Relaxed structures: Im-3m Li(111) on P21/c MoO2(010)

4 cells of Li(111) on 3 of MoO2(010), with [1-10] along [201]; the film is strained by −0.6% and −2.7% in the plane and +1.0% along its normal. The learned potential PET-MAD placed the film on the substrate, for up to three pairs of terminations. DFT then relaxed up to 6 Å on each side of the interface, with the rest of the substrate held and the rest of the film rigid, and the same atoms of each slab alone.

The interface (Li48Mo30O60), relaxed in r2SCAN+rVV10:
138
Lattice="-8.2324 4.8711 0 -8.3689 -4.8711 0 0 0 35.84" pbc="T T F"
O -16.44 0.01 6.517
O -10.906 0.01 6.517
O -5.373 0.01 6.517
O -9.224 -2.168 6.811
O -11.922 2.703 6.811
O -6.389 2.703 6.811
Mo -8.997 -3.776 7.864
Mo -11.696 1.095 7.864
Mo -6.162 1.095 7.864
Mo -10.336 -1.106 7.96
Mo -4.802 -1.106 7.96
Mo -7.501 3.765 7.96
O -10.668 -2.933 8.729
O -5.134 -2.933 8.729
O -7.832 1.938 8.729
O -12.076 -0.635 8.794
O -6.543 -0.635 8.794
O -9.241 4.236 8.794
O -7.916 -3.039 9.187
O -10.615 1.832 9.187
O -5.081 1.832 9.187
O -14.702 -0.439 9.258
O -9.169 -0.439 9.258
O -3.635 -0.439 9.258
Mo -6.308 -3.488 10.28
Mo -13.149 -1.392 10.34
Mo -7.615 -1.392 10.34
Mo -9.007 1.383 10.28
Mo -3.473 1.383 10.28
Mo -10.313 3.479 10.34
O -12.966 0.44 11.221
O -7.432 0.44 11.221
O -1.898 0.44 11.221
O -11.517 -1.836 11.334
O -5.983 -1.836 11.334
O -8.682 3.035 11.334
O -7.412 -4.286 11.641
O -10.111 0.585 11.641
O -4.577 0.585 11.641
O -8.861 -1.997 11.728
O -11.56 2.874 11.728
O -6.026 2.874 11.728
Mo -9.038 -3.832 12.682
Mo -11.737 1.039 12.682
Mo -6.203 1.039 12.682
Mo -10.399 -1.039 12.758
Mo -4.865 -1.039 12.758
Mo -7.563 3.832 12.758
O -10.566 -2.871 13.713
O -5.032 -2.872 13.701
O -7.728 2.008 13.699
O -12.01 -0.58 13.824
O -6.477 -0.581 13.834
O -9.174 4.285 13.815
O -10.601 1.839 14.025
O -7.915 -2.998 14.061
O -5.058 1.848 14.065
O -14.679 -0.45 14.166
O -9.15 -0.45 14.186
O -3.611 -0.437 14.172
Mo -6.305 -3.482 15.062
Mo -8.989 1.382 15.057
Mo -3.456 1.397 15.125
Mo -10.319 3.453 15.137
Mo -13.141 -1.394 15.164
Mo -7.606 -1.387 15.216
O -1.952 0.345 16.264
O -13.137 0.389 16.324
O -7.543 0.428 16.28
O -6.048 -1.96 16.355
O -11.599 -1.89 16.364
O -8.815 2.889 16.403
O -7.503 -4.297 16.467
O -10.172 0.564 16.491
O -4.594 0.573 16.515
O -11.577 2.871 16.641
O -8.831 -1.979 16.726
O -6.017 2.874 16.69
Mo -9.08 -3.784 17.557
Li -6.144 -3.555 17.559
Mo -6.113 1.069 17.621
Li -8.805 1.301 17.559
Li -13.213 -1.064 17.71
Mo -10.425 -1.004 17.704
Mo -4.914 -0.985 17.674
Mo -11.62 1.077 17.701
Li -10.274 3.555 17.675
Mo -7.617 3.94 17.742
O -4.981 -2.854 18.797
O -10.325 -2.79 18.846
O -7.673 2.046 18.792
O -6.495 -0.502 18.887
O -1.01 -0.497 18.944
O -12.012 -0.502 18.996
Li -2.609 0.377 19.318
Li -12.045 -2.275 19.591
Li -6.576 -2.176 19.628
Li -7.964 0.301 19.612
Li -13.543 0.387 19.794
Li -9.251 2.608 19.768
Li -3.823 -2.158 20.033
Li -6.583 2.638 20.118
Li -5.369 0.208 20.196
Li -10.937 0.198 20.346
Li -8.339 -4.748 20.356
Li -9.472 -2.197 20.389
Li -3.272 0.531 21.884
Li -13.204 -1.52 22.327
Li -8.96 0.362 22.353
Li -5.427 -1.912 22.49
Li -10.574 2.865 22.942
Li -15.311 0.549 22.961
Li -6.301 0.874 23.119
Li -10.533 -1.955 23.252
Li -7.946 -1.838 24.386
Li -12.062 0.597 24.386
Li -3.761 0.597 24.386
Li -7.877 3.033 24.386
Li -9.352 -4.262 25.27
Li -13.468 -1.827 25.27
Li -5.167 -1.827 25.27
Li -9.283 0.609 25.27
Li -10.691 -1.815 26.399
Li -14.807 0.62 26.399
Li -6.506 0.62 26.399
Li -10.623 3.056 26.399
Li -7.918 -1.809 27.431
Li -12.034 0.627 27.431
Li -3.734 0.627 27.431
Li -7.85 3.062 27.431
Li -9.323 -4.23 28.122
Li -13.439 -1.794 28.122
Li -5.138 -1.794 28.122
Li -9.255 0.641 28.122
Li -10.66 -1.78 29.467
Li -14.776 0.655 29.467
Li -6.476 0.655 29.467
Li -10.592 3.091 29.467

The strained slab of Im-3m Li(111) alone (Li48), relaxed in r2SCAN+rVV10:
48
Lattice="-8.2324 4.8711 0 -8.3689 -4.8711 0 0 0 25.6" pbc="T T F"
Li -7.609 -1.682 7.058
Li -11.725 0.754 7.058
Li -3.424 0.754 7.058
Li -7.541 3.189 7.058
Li -9.008 -4.103 8.331
Li -13.124 -1.668 8.331
Li -4.823 -1.668 8.331
Li -8.939 0.768 8.331
Li -10.349 -1.659 9.053
Li -14.465 0.777 9.053
Li -6.165 0.777 9.053
Li -10.281 3.213 9.053
Li -7.579 -1.651 10.166
Li -11.695 0.785 10.166
Li -3.394 0.785 10.166
Li -7.511 3.22 10.166
Li -8.98 -4.073 11.259
Li -13.096 -1.637 11.259
Li -4.795 -1.637 11.259
Li -8.912 0.798 11.259
Li -10.317 -1.624 12.196
Li -14.433 0.812 12.196
Li -6.132 0.812 12.196
Li -10.248 3.247 12.196
Li -7.543 -1.615 13.326
Li -11.659 0.821 13.326
Li -3.359 0.821 13.326
Li -7.475 3.256 13.326
Li -8.949 -4.039 14.209
Li -13.065 -1.603 14.209
Li -4.765 -1.603 14.209
Li -8.881 0.832 14.209
Li -10.288 -1.592 15.339
Li -14.405 0.844 15.339
Li -6.104 0.844 15.339
Li -10.22 3.279 15.339
Li -7.515 -1.585 16.37
Li -11.632 0.85 16.37
Li -3.331 0.85 16.37
Li -7.447 3.286 16.37
Li -8.92 -4.006 17.062
Li -13.037 -1.571 17.062
Li -4.736 -1.571 17.062
Li -8.852 0.865 17.062
Li -10.258 -1.557 18.406
Li -14.374 0.879 18.406
Li -6.073 0.879 18.406
Li -10.189 3.314 18.406
